Relaxed structures from a DFT study of the gas-phase abstraction Ti(N(CH3)2)3Cp + H → Ti(CH3NCH2)(N(CH3)2)2Cp + H2

They can include metastable forms and fragments. Learned potentials proposed many of the starting structures.

A free molecule (11 C, 22 H, 3 N and 1 Ti atoms, doublet), relaxed in ωB97X-D3(BJ):
37
pbc="F F F"
Ti -0.405 -0.014 0.159
C 0.744 -0.681 -2.607
H 0.325 0.31 -2.816
H 1.305 -1.204 -3.398
N 0.581 -1.185 -1.459
C 1.162 -2.486 -1.156
H 1.688 -2.92 -2.023
H 1.855 -2.362 -0.313
H 0.364 -3.166 -0.83
C 0.495 2.844 0.008
H 1.146 2.44 0.796
H -0.126 3.647 0.459
H 1.138 3.331 -0.756
N -0.319 1.791 -0.568
C -1.209 2.327 -1.572
H -0.65 2.818 -2.398
H -1.9 3.094 -1.162
H -1.827 1.533 -2.019
C 2.56 0.086 0.655
H 3.075 0.932 1.157
H 3.239 -0.79 0.757
H 2.494 0.344 -0.414
N 1.247 -0.153 1.21
C 1.347 -0.431 2.627
H 0.355 -0.608 3.066
H 1.811 0.41 3.185
H 1.97 -1.328 2.836
C -1.687 -1.695 1.326
H -1.162 -2.442 1.922
C -2.094 -0.411 1.77
H -1.963 -0.003 2.772
C -2.716 0.25 0.676
H -3.122 1.262 0.691
C -2.692 -0.62 -0.442
H -3.102 -0.415 -1.431
C -2.049 -1.817 -0.037
H -1.88 -2.69 -0.669

The reactants' complex (11 C, 24 H, 3 N and 1 Ti atoms, doublet), relaxed in ωB97X-D3(BJ):
39
pbc="F F F"
Ti 0.194 -0.382 0.031
C -0.795 -0.296 2.991
H -1.856 -0.168 3.286
H -0.566 -1.366 3.042
H -0.184 0.219 3.759
N -0.552 0.247 1.673
C -0.876 1.669 1.655
H -1.912 1.84 2.005
H -0.201 2.247 2.317
H -0.792 2.083 0.641
C -2.658 -0.02 -0.817
H -3.138 0.779 -1.415
H -3.233 -0.951 -0.996
H -2.755 0.236 0.246
N -1.264 -0.178 -1.176
C -1.107 -0.515 -2.575
H -0.044 -0.62 -2.841
H -1.528 0.278 -3.224
H -1.621 -1.463 -2.838
C 2.513 1.383 0.327
H 2.546 0.772 1.242
H 3.461 1.22 -0.228
H 2.499 2.444 0.646
N 1.345 1.065 -0.466
C 1.183 1.974 -1.578
H 2.034 1.921 -2.287
H 1.12 3.026 -1.23
H 0.261 1.751 -2.13
C 1.348 -2.07 1.312
H 1.639 -1.855 2.34
C 0.107 -2.623 0.888
H -0.724 -2.917 1.528
C 0.129 -2.721 -0.521
H -0.684 -3.085 -1.148
C 1.365 -2.2 -0.973
H 1.685 -2.105 -2.01
C 2.124 -1.816 0.163
H 3.117 -1.371 0.141
H -2.181 3.571 -1.782
